Relaxed surfaces of BeSiN2 (Pna21)

Miller indices refer to the conventional cell with roughly a = 5.0 Å, b = 5.7 Å, c = 4.7 Å. A slab's termination, or an adsorbate's site, needn't be the most stable one. Unless it was free, the lattice is the bulk crystal's, which may come from another functional.

A (210) slab (40 Be, 80 N and 40 Si atoms), relaxed in r2SCAN:
160
Lattice="4.673 0 0 0 25.0253 0 0 0 25.3296" pbc="T T F"
N 0.639 0.167 6.774
N 2.979 1.727 6.967
Si 2.256 0.229 7.063
Si 4.597 1.579 7.26
N 0.632 5.197 7.48
N 0.629 17.606 7.52
Si 2.265 5.305 7.684
N 3.006 6.768 7.697
Si 2.26 17.682 7.7
N 2.994 19.177 7.688
Be 4.613 6.686 7.873
Be 4.599 19.037 7.888
N 0.629 10.098 8.047
N 0.631 22.559 8.021
Be 0.017 24.023 8.129
N 2.928 24.171 8.149
Be 2.201 10.299 8.216
N 2.973 11.696 8.266
Be 2.183 22.595 8.252
N 0.618 2.521 8.447
Be 4.552 11.512 8.354
Be 2.348 2.494 8.543
N 2.966 4.073 8.602
N 0.648 14.922 8.641
Si 0.028 4.148 8.707
Si 0.055 16.45 8.718
N 2.97 16.509 8.66
Be 2.205 14.993 8.833
Si 2.349 7.517 9.146
N 0.604 19.933 9.128
Si 2.35 19.915 9.115
N 0.606 7.468 9.159
Si 0.028 21.58 9.241
Si 0.026 9.166 9.265
N 2.941 21.532 9.283
N 2.945 9.077 9.353
Si 2.355 12.354 9.653
Si 2.334 24.848 9.73
N 0.593 24.869 9.708
N 0.604 12.348 9.788
Be 0.004 13.955 9.8
N 2.907 1.472 9.862
Be 4.659 1.425 9.98
N 2.92 13.985 9.97
N 0.555 4.75 10.243
N 0.544 17.253 10.28
Be 2.302 4.836 10.381
Be 2.298 17.283 10.368
N 2.889 6.459 10.477
Be 4.668 6.472 10.481
N 2.888 18.944 10.475
Be 4.669 18.894 10.488
N 0.559 22.206 10.817
N 0.552 9.722 10.888
Be 2.326 9.776 10.875
Be 2.328 22.189 10.864
Si 0.016 23.83 11.034
N 2.938 23.858 10.967
N 2.918 11.397 11.096
Si 4.669 11.377 11.068
Si 2.336 2.136 11.408
N 0.589 2.173 11.373
N 2.92 3.768 11.548
Si 2.334 14.635 11.45
N 0.601 14.673 11.534
Si 4.666 3.79 11.603
Si 0.005 16.287 11.626
N 2.921 16.276 11.625
N 0.58 7.071 12.025
Si 2.33 7.094 12.003
N 0.579 19.575 12.018
Si 2.327 19.585 11.991
N 2.895 8.714 12.244
Be 4.662 8.739 12.155
N 2.89 21.215 12.187
Be 4.665 21.227 12.169
N 0.572 24.505 12.516
N 0.565 11.998 12.624
Be 2.336 12.037 12.566
Be 2.335 24.526 12.568
N 2.902 1.169 12.705
Be 4.672 1.131 12.764
N 2.909 13.688 12.814
Be 4.672 13.667 12.762
N 0.559 4.453 13.086
N 0.554 16.977 13.143
Be 2.326 4.428 13.174
Be 2.328 16.965 13.16
N 2.917 6.096 13.305
Si 4.666 6.073 13.327
N 2.915 18.617 13.312
Si 4.664 18.607 13.338
Si 2.33 9.377 13.727
N 0.584 21.916 13.705
Si 2.341 21.905 13.703
N 0.584 9.399 13.782
N 2.937 23.52 13.795
Si 4.672 11.031 13.922
Si 4.671 23.558 13.879
N 2.925 10.994 13.957
N 0.581 1.77 14.234
Si 2.332 1.79 14.262
Si 2.353 14.362 14.296
N 2.888 3.445 14.441
N 0.602 14.334 14.362
Be 4.662 3.391 14.455
N 2.895 15.987 14.512
Be 4.664 16.003 14.466
Be 2.331 6.695 14.849
Be 2.333 19.299 14.841
N 0.552 6.708 14.852
Be 4.638 8.331 14.949
N 0.551 19.248 14.855
N 2.881 20.939 15.049
Be 4.635 20.91 14.962
N 2.892 8.417 15.087
Be 2.323 11.742 15.35
N 0.584 24.207 15.359
N 2.94 0.819 15.541
N 0.57 11.695 15.468
Be 2.34 24.237 15.529
N 2.929 13.323 15.622
Si 4.67 13.344 15.6
Si 0.019 0.813 15.677
N 0.609 4.09 15.976
N 0.604 16.66 16.047
Si 2.363 4.001 16.064
Si 2.364 16.612 16.089
Si 0.013 5.65 16.183
N 2.943 5.699 16.17
Si 0.014 18.277 16.214
N 2.94 18.259 16.202
Be 4.541 23.199 16.497
Si 2.364 9.019 16.622
Si 2.392 21.742 16.611
N 0.629 9.094 16.728
N 0.634 21.683 16.67
N 2.985 23.27 16.689
Be 0.011 10.674 16.786
N 2.954 10.646 16.883
Be 2.215 1.655 16.975
N 0.637 1.471 17.063
Be 4.537 2.868 17.114
Be 4.52 15.597 17.078
N 0.592 14.022 17.181
Be 2.354 14.169 17.201
N 2.966 3.069 17.283
N 2.968 15.633 17.308
Be 2.263 19.155 17.441
Be 2.276 6.481 17.456
N 0.67 6.399 17.632
Si 4.602 7.862 17.646
N 0.658 19.015 17.641
Si 4.597 20.51 17.629
N 2.968 7.97 17.849
N 2.965 20.587 17.81
Si 2.261 11.588 18.07
Si 4.593 12.938 18.266
N 0.643 11.44 18.362
N 2.976 13 18.555
